Relaxed structures from a DFT study of interstitial Si in Si3N4 (P63/m)

They can include metastable forms and reference structures, such as a clean host or a free molecule. Learned potentials proposed many of the starting structures, and made any amorphous part.

A periodic cell (N96Si73), relaxed in DD-r2SCAN (24.8% exact exchange):
169
Lattice="0 -13.1054 0 11.3496 -6.5527 0 -3.7832 6.5527 11.5686" pbc="T T T"
N 1.236 -6.361 0.625
N 8.588 -15.279 0.722
Si 5.379 -14.601 0.721
Si 9.978 -14.25 0.72
N 5.2 -12.889 0.722
N 1.373 -11.131 0.726
N 8.949 -11.145 0.724
Si -0.216 -10.454 0.725
Si 7.372 -10.45 0.724
N -0.001 -8.751 0.739
N 4.797 -8.721 0.745
N 7.573 -8.741 0.728
Si 9.162 -8.073 0.729
Si 1.558 -8.041 0.698
Si 6.206 -7.701 0.732
N 8.966 -6.356 0.723
N 5.13 -4.578 0.734
Si 3.558 -3.837 0.722
N 1.006 -2.15 0.707
N 3.796 -2.141 0.694
Si 2.4 -1.141 0.715
Si 1.496 -5.441 2.087
N 10.334 -17.513 2.168
Si 7.775 -15.766 2.165
N 6.204 -15.053 2.168
N 2.36 -13.314 2.169
N 9.936 -13.32 2.172
Si 5.176 -11.964 2.17
Si 2.184 -11.611 2.169
Si 9.804 -11.596 2.165
N 3.772 -10.957 2.163
N 6.562 -10.943 2.166
Si 4.042 -9.289 2.186
N 10.002 -8.537 2.167
N 2.454 -8.443 2.213
N 6.194 -6.752 2.178
Si 8.932 -5.416 2.167
Si 5.98 -5.021 2.172
N 0.048 -4.409 2.159
N 7.568 -4.368 2.164
N 2.671 -4.112 2.173
Si 0.244 -2.702 2.166
Si 3.345 -6.653 2.816
N 8.57 -15.279 3.617
Si 5.385 -14.599 3.621
Si 9.95 -14.256 3.612
N 5.21 -12.889 3.617
N 1.37 -11.133 3.618
N 8.949 -11.145 3.608
Si -0.227 -10.475 3.618
Si 7.366 -10.446 3.616
N 4.887 -8.873 3.627
N -0.034 -8.764 3.621
N 7.581 -8.74 3.616
Si 9.167 -8.077 3.609
Si 6.197 -7.717 3.621
N 1.411 -6.387 3.638
N 8.973 -6.358 3.611
N 5.161 -4.508 3.606
Si 3.563 -3.802 3.614
N 1.006 -2.154 3.626
N 3.795 -2.119 3.645
Si 2.392 -1.134 3.623
Si 1.532 -8.142 3.7
Si 5.967 -5.036 5.049
Si 5.172 -11.961 5.067
Si 2.195 -11.593 5.074
N 6.571 -10.954 5.067
N 3.785 -10.946 5.073
Si 4.009 -9.25 5.072
N 2.398 -8.596 5.102
N -1.398 -6.761 5.058
N 6.155 -6.759 5.054
Si 1.381 -5.398 5.081
Si 8.931 -5.415 5.055
Si -1.582 -5.042 5.057
N 0.005 -4.377 5.063
N 2.764 -4.363 5.051
N 7.559 -4.377 5.055
Si 0.212 -2.663 5.065
Si 7.771 -2.669 5.064
N -1.367 -1.969 5.066
N 6.205 -1.953 5.068
N 2.36 -0.199 5.071
N -1.02 2.152 5.067
N 8.58 -15.274 6.505
N 5.186 -12.902 6.512
N 1.36 -11.147 6.517
N 8.942 -11.143 6.507
Si -0.215 -10.445 6.511
Si 7.362 -10.447 6.51
N -0.003 -8.735 6.508
N 4.795 -8.724 6.512
N 7.563 -8.738 6.509
Si 1.584 -8.075 6.533
Si 9.148 -8.07 6.506
Si -1.378 -7.702 6.507
Si 6.188 -7.701 6.505
N 1.424 -6.352 6.519
N 8.962 -6.354 6.499
N 5.143 -4.593 6.501
Si 3.57 -3.886 6.506
N 1.012 -2.169 6.515
N 3.78 -2.18 6.512
Si 5.365 -1.511 6.511
Si 2.403 -1.147 6.514
N -1.399 -6.754 7.95
N 6.156 -6.758 7.95
Si 5.977 -5.04 7.947
N 7.561 -4.367 7.937
Si -2.414 1.152 7.934
Si 5.155 -11.955 7.955
N 3.778 -10.923 7.956
N 6.554 -10.941 7.955
Si 3.991 -9.218 7.96
N 2.415 -8.516 7.972
Si 1.379 -5.403 7.963
Si -1.581 -5.038 7.954
N 0.004 -4.37 7.959
N 2.767 -4.38 7.954
Si 0.209 -2.661 7.959
Si 7.772 -2.659 7.951
N -1.37 -1.963 7.954
N 6.194 -1.961 7.955
N 2.376 -0.204 7.961
Si 2.193 1.512 7.962
N -1.021 2.17 7.953
Si 7.355 -10.442 9.401
N -0.003 -8.735 9.399
N 4.801 -8.731 9.4
N 7.565 -8.733 9.407
Si 1.582 -8.064 9.412
Si -1.376 -7.696 9.397
Si 6.185 -7.701 9.397
N 1.402 -6.346 9.408
N -2.413 -4.583 9.399
N 5.145 -4.591 9.391
Si 3.573 -3.886 9.398
N 1.01 -2.162 9.408
N 3.778 -2.179 9.402
Si -2.201 -1.504 9.395
Si 5.362 -1.508 9.399
Si 2.405 -1.145 9.407
N -2.386 0.21 9.37
N 5.178 0.207 9.399
N 1.358 1.959 9.407
Si -0.22 2.662 9.404
N -2.772 4.399 9.391
Si 5.15 -11.961 10.848
N 6.55 -10.945 10.846
Si 3.996 -9.219 10.847
N 2.424 -8.509 10.849
N 6.139 -6.758 10.838
N -1.408 -6.745 10.84
Si 1.38 -5.395 10.848
Si -1.582 -5.032 10.844
Si 5.977 -5.039 10.838
N 2.775 -4.381 10.847
N 7.548 -4.346 10.807
Si 7.768 -2.645 10.836
N -1.365 -1.951 10.848
N 6.192 -1.951 10.841
Si -2.445 1.164 10.805
N 3.773 -10.926 10.853
N 0.003 -4.361 10.853
Si 0.21 -2.655 10.853
N 2.371 -0.205 10.857
Si 2.184 1.514 10.857
N -1.03 2.171 10.851

A periodic cell (N96Si73, charge +2), relaxed in r2SCAN:
169
Lattice="0 -13.173 0 11.4081 -6.5865 0 -3.8027 6.5865 11.6245" pbc="T T T"
N 8.621 -15.351 0.734
Si 5.39 -14.694 0.726
Si 10.028 -14.332 0.728
N 5.213 -12.971 0.731
N 1.374 -11.195 0.725
N 8.98 -11.203 0.73
Si -0.214 -10.5 0.723
Si 7.396 -10.499 0.726
N 0.003 -8.783 0.733
N 4.822 -8.767 0.725
N 7.608 -8.782 0.732
Si 1.595 -8.112 0.722
Si 9.2 -8.103 0.726
Si 6.223 -7.754 0.714
N 1.418 -6.383 0.728
N 9.001 -6.379 0.731
N 5.166 -4.631 0.733
Si 3.589 -3.91 0.703
N 1.024 -2.188 0.727
N 3.797 -2.199 0.738
Si 2.415 -1.154 0.722
N 10.378 -17.582 2.179
Si 7.81 -15.844 2.181
N 6.213 -15.165 2.187
N 2.378 -13.369 2.174
N 10.015 -13.376 2.181
Si 5.189 -12.013 2.175
Si 9.809 -11.657 2.179
Si 2.208 -11.644 2.173
N 3.804 -10.98 2.183
N 6.586 -10.991 2.179
Si 4.022 -9.272 2.174
N 2.439 -8.551 2.186
N 10.046 -8.549 2.181
N 6.182 -6.808 2.187
Si 1.361 -5.432 2.162
Si 8.982 -5.432 2.18
Si 6.017 -5.094 2.156
N -0.003 -4.394 2.193
N 2.781 -4.411 2.181
N 7.582 -4.392 2.212
Si 0.213 -2.676 2.175
N 8.615 -15.327 3.63
Si 5.421 -14.656 3.634
Si 10.022 -14.321 3.63
N 5.232 -12.952 3.634
N 1.377 -11.192 3.629
N 8.975 -11.213 3.633
Si -0.214 -10.508 3.627
Si 7.395 -10.512 3.633
N -0.018 -8.788 3.631
N 4.848 -8.786 3.64
N 7.632 -8.795 3.638
Si 1.57 -8.163 3.628
Si 9.214 -8.101 3.63
Si 6.27 -7.777 3.62
N 1.439 -6.391 3.644
N 9.002 -6.381 3.634
Si 3.538 -3.775 3.581
N 1.048 -2.206 3.636
N 3.807 -2.131 3.64
Si 2.396 -1.111 3.63
N 5.076 -4.723 3.678
Si 3.838 -6.235 4.402
N 2.845 -4.538 5.043
Si 5.193 -12.019 5.093
Si 2.203 -11.646 5.089
N 3.804 -10.995 5.088
N 6.585 -10.991 5.09
Si 4.022 -9.298 5.091
N 2.416 -8.6 5.083
N -1.381 -6.785 5.087
N 6.19 -6.772 5.077
Si 1.266 -5.45 5.104
Si 9.022 -5.438 5.085
Si -1.62 -5.067 5.09
Si 6.11 -5.02 5.133
N -0.026 -4.368 5.084
N 7.651 -4.363 5.077
Si 0.204 -2.651 5.088
Si 7.832 -2.639 5.089
N 6.22 -1.996 5.083
N -1.366 -1.948 5.086
N 2.373 -0.198 5.09
N -1.003 2.17 5.086
N 8.621 -15.329 6.542
N 5.214 -12.974 6.539
N 1.378 -11.196 6.543
N 8.975 -11.202 6.544
Si -0.207 -10.503 6.543
Si 7.392 -10.498 6.545
N -0.005 -8.786 6.537
N 7.607 -8.777 6.529
N 4.814 -8.749 6.533
Si 1.586 -8.134 6.546
Si 9.2 -8.101 6.543
Si -1.376 -7.737 6.547
N 1.418 -6.392 6.532
N 9.004 -6.378 6.536
N 5.183 -4.636 6.536
N 1.035 -2.202 6.535
N 3.796 -2.206 6.51
Si 5.396 -1.519 6.541
Si 2.414 -1.151 6.54
Si 6.229 -7.751 6.557
Si 3.61 -3.904 6.568
Si 5.186 -12.02 7.996
N 3.805 -10.978 7.99
N 6.583 -10.993 7.992
Si 4.013 -9.263 7.999
N 2.428 -8.558 7.993
N -1.399 -6.791 7.995
N 6.194 -6.795 7.996
Si 1.379 -5.441 8.002
Si -1.593 -5.069 7.998
Si 6.023 -5.076 8.019
N 0.004 -4.399 7.983
N 2.792 -4.427 7.984
N 7.603 -4.39 7.982
Si 0.211 -2.682 7.994
Si 7.814 -2.67 7.995
N -1.37 -1.97 7.988
N 6.22 -1.983 7.989
N 2.395 -0.209 7.989
Si -2.421 1.155 7.993
Si 2.214 1.519 7.993
N -1.021 2.174 7.989
Si 7.395 -10.501 9.447
N -0.001 -8.785 9.447
N 4.819 -8.762 9.449
N 7.607 -8.785 9.443
Si 1.59 -8.112 9.45
Si -1.382 -7.743 9.447
N 1.414 -6.386 9.448
N -2.428 -4.616 9.445
N 1.022 -2.185 9.442
N 3.801 -2.2 9.437
Si -2.21 -1.523 9.444
Si 5.392 -1.52 9.447
Si 2.419 -1.159 9.442
N -2.398 0.203 9.441
N 5.209 0.203 9.446
N 1.374 1.968 9.445
Si -0.21 2.672 9.439
N -2.787 4.411 9.444
Si 6.225 -7.749 9.455
N 5.175 -4.62 9.451
Si 3.592 -3.914 9.454
Si 5.183 -12.019 10.898
N 3.799 -10.979 10.909
N 6.583 -10.998 10.898
Si 4.011 -9.263 10.902
N 2.422 -8.565 10.904
N -1.411 -6.794 10.899
N 6.198 -6.795 10.903
Si 1.38 -5.435 10.901
Si -1.594 -5.068 10.898
Si 6.014 -5.072 10.906
N 0 -4.396 10.898
N 2.782 -4.412 10.9
N 7.604 -4.394 10.9
Si 0.21 -2.681 10.894
Si 7.814 -2.677 10.896
N -1.371 -1.97 10.897
N 6.23 -1.97 10.899
N 2.391 -0.209 10.897
Si -2.425 1.151 10.891
Si 2.211 1.514 10.892
N -1.022 2.171 10.891

A periodic cell (N96Si73, charge +1, net moment 1 μB), relaxed in r2SCAN:
169
Lattice="0 -13.173 0 11.4081 -6.5865 0 -3.8027 6.5865 11.6245" pbc="T T T"
N 8.626 -15.341 0.723
Si 5.395 -14.697 0.723
Si 10.029 -14.325 0.724
N 5.216 -12.974 0.723
N 1.379 -11.198 0.725
N 8.971 -11.204 0.723
Si -0.209 -10.502 0.724
Si 7.39 -10.498 0.723
N 0.001 -8.784 0.736
N 4.83 -8.778 0.729
N 7.605 -8.78 0.735
Si 1.586 -8.109 0.723
Si 9.198 -8.103 0.724
Si 6.229 -7.745 0.723
N 1.39 -6.381 0.729
N 9.007 -6.38 0.725
N 5.186 -4.601 0.729
Si 3.591 -3.906 0.723
N 1.02 -2.182 0.725
N 3.8 -2.197 0.735
Si 2.417 -1.156 0.724
N 10.399 -17.595 2.178
Si 7.824 -15.829 2.176
N 6.229 -15.148 2.179
N 2.378 -13.382 2.178
N 10.003 -13.377 2.179
Si 5.195 -12.035 2.176
Si 2.197 -11.665 2.178
Si 9.795 -11.655 2.176
N 3.8 -11.012 2.177
N 6.582 -10.994 2.179
Si 4.031 -9.326 2.161
N 2.426 -8.585 2.202
N 10.037 -8.542 2.178
N 6.222 -6.779 2.202
Si 1.316 -5.415 2.161
Si 9.002 -5.437 2.178
Si 6.059 -5.019 2.162
N -0.029 -4.372 2.177
N 2.759 -4.394 2.201
N 7.635 -4.376 2.177
Si 0.206 -2.658 2.178
Si 3.8 -6.591 2.905
N 8.613 -15.338 3.635
Si 5.406 -14.682 3.635
Si 10.01 -14.323 3.635
N 5.226 -12.964 3.635
N 1.375 -11.198 3.634
N 8.975 -11.218 3.635
Si -0.22 -10.517 3.637
Si 7.398 -10.515 3.635
N -0.032 -8.797 3.636
N 4.844 -8.777 3.611
N 7.633 -8.801 3.636
Si 9.217 -8.104 3.637
N 1.382 -6.394 3.611
N 9.009 -6.383 3.634
N 5.18 -4.585 3.612
N 1.022 -2.179 3.634
N 3.804 -2.162 3.636
Si 2.409 -1.139 3.637
Si 1.544 -8.154 3.653
Si 6.288 -7.758 3.652
Si 3.574 -3.849 3.652
Si 5.187 -12.018 5.089
Si 2.209 -11.65 5.09
N 3.804 -10.976 5.078
N 6.583 -10.991 5.088
Si 4.012 -9.267 5.09
N 2.418 -8.573 5.084
N -1.403 -6.793 5.088
N 6.214 -6.792 5.084
Si 1.376 -5.429 5.09
Si 8.983 -5.435 5.09
Si -1.594 -5.071 5.089
Si 6.018 -5.064 5.09
N -0.001 -4.394 5.078
N 2.775 -4.396 5.084
N 7.603 -4.389 5.078
Si 0.214 -2.675 5.09
Si 7.813 -2.672 5.089
N -1.368 -1.969 5.09
N 6.226 -1.975 5.088
N 2.388 -0.199 5.09
N -1.022 2.168 5.09
N 8.623 -15.349 6.539
N 5.211 -12.966 6.539
N 1.375 -11.199 6.54
N 8.981 -11.203 6.539
Si -0.212 -10.501 6.543
Si 7.396 -10.499 6.542
N -0.001 -8.783 6.538
N 4.818 -8.754 6.533
N 7.606 -8.782 6.538
Si 1.589 -8.11 6.546
Si 9.199 -8.106 6.543
Si -1.383 -7.743 6.542
Si 6.227 -7.741 6.546
N 1.417 -6.383 6.533
N 9.01 -6.383 6.54
N 5.171 -4.623 6.533
Si 3.589 -3.909 6.546
N 1.021 -2.178 6.54
N 3.801 -2.195 6.538
Si 5.393 -1.518 6.542
Si 2.42 -1.153 6.543
Si 5.184 -12.017 7.993
N 3.803 -10.975 7.989
N 6.586 -10.995 7.992
Si 4.013 -9.26 7.992
N 2.428 -8.557 7.993
N -1.408 -6.793 7.993
N 6.196 -6.791 7.993
Si 1.381 -5.433 7.992
Si -1.592 -5.069 7.993
Si 6.012 -5.067 7.992
N 0.001 -4.393 7.989
N 2.783 -4.411 7.993
N 7.602 -4.391 7.989
Si 0.211 -2.676 7.992
Si 7.813 -2.674 7.993
N -1.374 -1.971 7.995
N 6.228 -1.971 7.993
N 2.393 -0.204 7.995
Si -2.424 1.155 7.992
Si 2.211 1.521 7.992
N -1.021 2.174 7.994
Si 7.396 -10.499 9.445
N -0.002 -8.784 9.449
N 4.822 -8.761 9.443
N 7.607 -8.782 9.449
Si 1.59 -8.108 9.446
Si -1.383 -7.743 9.445
Si 6.225 -7.742 9.446
N 1.408 -6.383 9.443
N -2.427 -4.616 9.445
N 5.175 -4.615 9.443
Si 3.59 -3.911 9.446
N 1.019 -2.175 9.445
N 3.801 -2.194 9.449
Si -2.21 -1.519 9.446
Si 5.393 -1.518 9.445
Si 2.42 -1.154 9.446
N -2.395 0.205 9.445
N 5.209 0.207 9.445
N 1.374 1.971 9.445
Si -0.212 2.673 9.446
N -2.785 4.409 9.445
Si 5.184 -12.016 10.896
N 3.802 -10.976 10.9
N 6.587 -10.997 10.899
Si 4.014 -9.259 10.895
N 2.426 -8.561 10.897
N -1.41 -6.793 10.899
N 6.2 -6.791 10.897
Si 1.382 -5.434 10.895
Si -1.591 -5.069 10.896
Si 6.011 -5.067 10.895
N 0 -4.392 10.9
N 2.78 -4.408 10.897
N 7.603 -4.391 10.9
Si 0.212 -2.678 10.892
Si 7.813 -2.675 10.896
N -1.37 -1.964 10.905
N 6.229 -1.97 10.899
N 2.384 -0.204 10.905
Si -2.426 1.154 10.892
Si 2.212 1.523 10.892
N -1.017 2.167 10.905

A periodic cell (N96Si73), relaxed in r2SCAN:
169
Lattice="0 -13.173 0 11.4081 -6.5865 0 -3.8027 6.5865 11.6245" pbc="T T T"
N 1.248 -6.396 0.625
N 8.631 -15.357 0.726
Si 5.407 -14.675 0.724
Si 10.028 -14.324 0.724
N 5.228 -12.955 0.727
N 1.379 -11.188 0.73
N 8.995 -11.203 0.728
Si -0.218 -10.509 0.728
Si 7.411 -10.504 0.728
N -0.003 -8.796 0.741
N 4.822 -8.765 0.747
N 7.612 -8.786 0.731
Si 1.565 -8.085 0.698
Si 9.21 -8.115 0.733
Si 6.237 -7.742 0.735
N 9.012 -6.389 0.726
N 5.155 -4.603 0.737
Si 3.577 -3.854 0.724
N 1.011 -2.16 0.71
N 3.816 -2.151 0.696
Si 2.412 -1.146 0.719
Si 1.511 -5.473 2.099
N 10.387 -17.604 2.178
Si 7.815 -15.847 2.176
N 6.236 -15.131 2.179
N 2.373 -13.382 2.179
N 9.987 -13.389 2.182
Si 5.203 -12.025 2.181
Si 2.196 -11.671 2.18
Si 9.857 -11.656 2.176
N 3.792 -11.013 2.174
N 6.597 -11 2.176
Si 4.061 -9.334 2.196
N 10.055 -8.581 2.177
N 2.464 -8.489 2.221
N 6.224 -6.787 2.188
Si 8.978 -5.444 2.177
Si 6.011 -5.046 2.181
N 0.051 -4.434 2.169
N 7.606 -4.391 2.174
N 2.684 -4.127 2.181
Si 0.246 -2.717 2.176
Si 3.364 -6.682 2.838
N 8.615 -15.357 3.634
Si 5.413 -14.674 3.639
Si 10.003 -14.33 3.629
N 5.237 -12.956 3.634
N 1.377 -11.192 3.635
N 8.996 -11.203 3.625
Si -0.228 -10.529 3.635
Si 7.405 -10.501 3.633
N 4.911 -8.917 3.645
N -0.034 -8.81 3.638
N 7.621 -8.785 3.634
Si 9.215 -8.119 3.626
Si 6.229 -7.757 3.638
N 9.019 -6.391 3.628
N 5.188 -4.531 3.624
Si 3.581 -3.823 3.631
N 1.011 -2.164 3.644
Si 2.404 -1.14 3.641
Si 1.542 -8.182 3.72
N 1.404 -6.421 3.663
N 3.815 -2.131 3.663
Si 5.199 -12.023 5.091
Si 2.207 -11.653 5.099
N 3.805 -11.003 5.097
N 6.605 -11.012 5.091
Si 4.03 -9.298 5.098
N 2.412 -8.641 5.129
N -1.406 -6.795 5.082
N 6.186 -6.793 5.079
Si 1.384 -5.426 5.109
Si 8.977 -5.443 5.079
Si -1.591 -5.068 5.082
Si 5.998 -5.062 5.074
N 0.004 -4.398 5.09
N 2.776 -4.388 5.076
N 7.598 -4.399 5.079
Si 0.213 -2.675 5.089
Si 7.812 -2.683 5.088
N -1.373 -1.978 5.09
N 6.237 -1.962 5.093
N 2.372 -0.2 5.096
N -1.025 2.162 5.091
N 8.624 -15.352 6.537
N 5.214 -12.969 6.543
N 1.367 -11.205 6.548
N 8.987 -11.201 6.539
Si -0.215 -10.499 6.541
Si 7.4 -10.501 6.542
N -0.003 -8.781 6.54
N 4.821 -8.768 6.544
N 7.601 -8.783 6.54
Si 9.195 -8.111 6.536
Si -1.385 -7.741 6.539
Si 6.22 -7.741 6.537
N 9.008 -6.387 6.529
N 5.169 -4.617 6.532
Si 3.588 -3.907 6.538
N 1.018 -2.178 6.546
N 3.8 -2.191 6.544
Si 5.393 -1.519 6.542
Si 2.416 -1.153 6.545
Si 1.592 -8.116 6.565
N 1.431 -6.385 6.555
Si 5.182 -12.017 7.993
N 3.797 -10.98 7.995
N 6.587 -10.998 7.994
Si 4.012 -9.266 7.998
N 2.428 -8.56 8.012
N -1.407 -6.788 7.988
N 6.187 -6.792 7.988
Si 1.386 -5.43 8.004
Si -1.589 -5.064 7.992
Si 6.008 -5.066 7.985
N 0.003 -4.392 7.999
N 2.781 -4.403 7.993
N 7.6 -4.389 7.975
Si 0.21 -2.675 7.997
Si 7.813 -2.673 7.989
N -1.376 -1.973 7.991
N 6.227 -1.971 7.994
N 2.388 -0.205 7.999
Si -2.426 1.158 7.972
Si 2.204 1.519 8
N -1.026 2.181 7.99
Si 7.393 -10.496 9.447
N -0.003 -8.779 9.444
N 4.826 -8.775 9.446
Si -1.383 -7.735 9.442
Si 6.217 -7.74 9.443
N -2.426 -4.606 9.445
N 5.171 -4.614 9.437
Si 3.592 -3.906 9.444
N 3.798 -2.19 9.448
Si -2.213 -1.512 9.438
Si 5.39 -1.516 9.445
N -2.397 0.211 9.414
N 5.205 0.207 9.444
Si -0.221 2.676 9.448
N -2.787 4.422 9.436
N 7.604 -8.778 9.452
Si 1.59 -8.105 9.458
N 1.41 -6.379 9.455
N 1.016 -2.172 9.453
Si 2.418 -1.151 9.452
N 1.365 1.969 9.452
Si 5.177 -12.023 10.9
N 3.793 -10.983 10.905
N 6.583 -11.003 10.898
Si 4.016 -9.267 10.9
N 2.437 -8.553 10.902
N -1.416 -6.779 10.892
N 6.169 -6.793 10.89
Si 1.387 -5.422 10.902
Si -1.59 -5.058 10.896
Si 6.008 -5.065 10.891
N 0.003 -4.384 10.905
N 2.789 -4.404 10.9
N 7.588 -4.369 10.86
Si 0.211 -2.669 10.905
Si 7.809 -2.659 10.888
N -1.372 -1.963 10.898
N 6.225 -1.962 10.893
N 2.382 -0.206 10.91
Si -2.456 1.169 10.856
Si 2.195 1.521 10.909
N -1.035 2.183 10.903
